Relaxed surfaces of Hf2AuB3 (P-3m1)

Miller indices refer to the conventional cell with roughly a = 3.1 Å, c = 17.2 Å. A slab's termination, or an adsorbate's site, needn't be the most stable one. Unless it was free, the lattice is the bulk crystal's, which may come from another functional.

A (0001) slab (2 Au, 6 B and 4 Hf atoms), relaxed in r2SCAN:
12
Lattice="3.1514 0 0 -1.5757 2.7292 0 0 0 29.7562" pbc="T T F"
Au 1.576 0.91 7.544
Hf 0 0 9.707
B 1.576 0.91 11.409
B 0 1.819 11.393
Hf 0 0 13.141
B 1.576 0.91 14.881
B 0 1.819 14.875
Hf 0 0 16.615
B 0 1.819 18.348
B 1.576 0.91 18.363
Hf 0 0 20.049
Au 0 1.819 22.213

A (0001) slab with H added as an adsorbate (6 Au, 18 B, 1 H and 12 Hf atoms), relaxed in r2SCAN with the first 30 atoms held:
37
Lattice="0 5.4584 0 -4.7271 2.7292 0 0 0 29.7562" pbc="T T F"
Au -1.576 0.91 6.294
Au -3.151 3.639 6.294
Au 0 3.639 6.294
Hf 0 0 8.457
Hf -1.576 2.729 8.457
Hf -3.151 5.458 8.457
B -3.151 1.819 10.143
B 0 1.819 10.143
B -1.576 4.549 10.143
B -1.576 0.91 10.159
B -3.151 3.639 10.159
B 0 3.639 10.159
Hf 0 0 11.891
Hf -1.576 2.729 11.891
Hf -3.151 5.458 11.891
B -1.576 0.91 13.631
B -3.151 1.819 13.625
B 0 1.819 13.625
B -3.151 3.639 13.631
B 0 3.639 13.631
B -1.576 4.549 13.625
Hf 0 0 15.365
Hf -1.576 2.729 15.365
Hf -3.151 5.458 15.365
B -1.576 0.91 17.113
B -3.151 1.819 17.098
B 0 1.819 17.098
B -3.151 3.639 17.113
B 0 3.639 17.113
B -1.576 4.549 17.098
Hf -4.707 2.718 18.79
Hf -1.595 2.718 18.789
Hf -3.152 5.481 18.789
Au -0.001 1.82 20.931
Au -1.577 4.549 20.931
Au -3.151 1.819 21.062
H -3.145 1.816 22.719

A (0001) slab with H added as an adsorbate (6 Au, 18 B, 1 H and 12 Hf atoms), relaxed in r2SCAN with the first 30 atoms held:
37
Lattice="0 5.4584 0 -4.7271 2.7292 0 0 0 29.7562" pbc="T T F"
Au -1.576 0.91 6.294
Au -3.151 3.639 6.294
Au 0 3.639 6.294
Hf 0 0 8.457
Hf -1.576 2.729 8.457
Hf -3.151 5.458 8.457
B -3.151 1.819 10.143
B 0 1.819 10.143
B -1.576 4.549 10.143
B -1.576 0.91 10.159
B -3.151 3.639 10.159
B 0 3.639 10.159
Hf 0 0 11.891
Hf -1.576 2.729 11.891
Hf -3.151 5.458 11.891
B -1.576 0.91 13.631
B -3.151 1.819 13.625
B 0 1.819 13.625
B -3.151 3.639 13.631
B 0 3.639 13.631
B -1.576 4.549 13.625
Hf 0 0 15.365
Hf -1.576 2.729 15.365
Hf -3.151 5.458 15.365
B -1.576 0.91 17.113
B -3.151 1.819 17.098
B 0 1.819 17.098
B -3.151 3.639 17.113
B 0 3.639 17.113
B -1.576 4.549 17.098
Hf -0.001 0.001 18.785
Hf -1.567 2.744 18.79
Hf -3.16 5.443 18.79
Au -3.156 1.822 20.914
Au -0.034 1.692 20.998
Au -1.483 4.642 20.998
H -0.719 0.415 22.231

A (0001) slab with H added as an adsorbate (6 Au, 18 B, 1 H and 12 Hf atoms), relaxed in r2SCAN with the first 30 atoms held:
37
Lattice="0 5.4584 0 -4.7271 2.7292 0 0 0 29.7562" pbc="T T F"
Au -1.576 0.91 6.294
Au -3.151 3.639 6.294
Au 0 3.639 6.294
Hf 0 0 8.457
Hf -1.576 2.729 8.457
Hf -3.151 5.458 8.457
B -3.151 1.819 10.143
B 0 1.819 10.143
B -1.576 4.549 10.143
B -1.576 0.91 10.159
B -3.151 3.639 10.159
B 0 3.639 10.159
Hf 0 0 11.891
Hf -1.576 2.729 11.891
Hf -3.151 5.458 11.891
B -1.576 0.91 13.631
B -3.151 1.819 13.625
B 0 1.819 13.625
B -3.151 3.639 13.631
B 0 3.639 13.631
B -1.576 4.549 13.625
Hf 0 0 15.365
Hf -1.576 2.729 15.365
Hf -3.151 5.458 15.365
B -1.576 0.91 17.113
B -3.151 1.819 17.098
B 0 1.819 17.098
B -3.151 3.639 17.113
B 0 3.639 17.113
B -1.576 4.549 17.098
Hf -0.043 0.025 18.802
Hf -1.576 2.679 18.802
Hf -3.108 5.483 18.802
H -1.576 0.91 19.742
Au -3.511 2.027 21.096
Au -1.576 4.133 21.096
Au -4.367 4.756 21.096

A (0001) slab with CO added as an adsorbate (6 Au, 18 B, 1 C, 12 Hf and 1 O atoms), relaxed in r2SCAN with the first 30 atoms held:
38
Lattice="0 5.4584 0 -4.7271 2.7292 0 0 0 29.7562" pbc="T T F"
Au -1.576 0.91 6.294
Au -3.151 3.639 6.294
Au 0 3.639 6.294
Hf 0 0 8.457
Hf -1.576 2.729 8.457
Hf -3.151 5.458 8.457
B -3.151 1.819 10.143
B 0 1.819 10.143
B -1.576 4.549 10.143
B -1.576 0.91 10.159
B -3.151 3.639 10.159
B 0 3.639 10.159
Hf 0 0 11.891
Hf -1.576 2.729 11.891
Hf -3.151 5.458 11.891
B -1.576 0.91 13.631
B -3.151 1.819 13.625
B 0 1.819 13.625
B -3.151 3.639 13.631
B 0 3.639 13.631
B -1.576 4.549 13.625
Hf 0 0 15.365
Hf -1.576 2.729 15.365
Hf -3.151 5.458 15.365
B -1.576 0.91 17.113
B -3.151 1.819 17.098
B 0 1.819 17.098
B -3.151 3.639 17.113
B 0 3.639 17.113
B -1.576 4.549 17.098
Hf -4.714 2.722 18.788
Hf -1.589 2.722 18.788
Hf -3.151 5.474 18.789
Au 0 1.819 20.925
Au -1.575 4.548 20.925
Au -3.152 1.82 21.088
C -3.152 7.266 23.129
O -3.156 7.249 24.267

A (0001) slab with CO added as an adsorbate (6 Au, 18 B, 1 C, 12 Hf and 1 O atoms), relaxed in r2SCAN with the first 30 atoms held:
38
Lattice="0 5.4584 0 -4.7271 2.7292 0 0 0 29.7562" pbc="T T F"
Au -1.576 0.91 6.294
Au -3.151 3.639 6.294
Au 0 3.639 6.294
Hf 0 0 8.457
Hf -1.576 2.729 8.457
Hf -3.151 5.458 8.457
B -3.151 1.819 10.143
B 0 1.819 10.143
B -1.576 4.549 10.143
B -1.576 0.91 10.159
B -3.151 3.639 10.159
B 0 3.639 10.159
Hf 0 0 11.891
Hf -1.576 2.729 11.891
Hf -3.151 5.458 11.891
B -1.576 0.91 13.631
B -3.151 1.819 13.625
B 0 1.819 13.625
B -3.151 3.639 13.631
B 0 3.639 13.631
B -1.576 4.549 13.625
Hf 0 0 15.365
Hf -1.576 2.729 15.365
Hf -3.151 5.458 15.365
B -1.576 0.91 17.113
B -3.151 1.819 17.098
B 0 1.819 17.098
B -3.151 3.639 17.113
B 0 3.639 17.113
B -1.576 4.549 17.098
Hf -0.001 0.001 18.785
Hf -1.57 2.74 18.796
Hf -3.158 5.448 18.796
Au -3.148 1.817 20.93
Au -4.706 4.548 20.999
Au -1.565 4.531 20.999
C -0.704 0.406 22.752
O -0.651 0.376 23.897
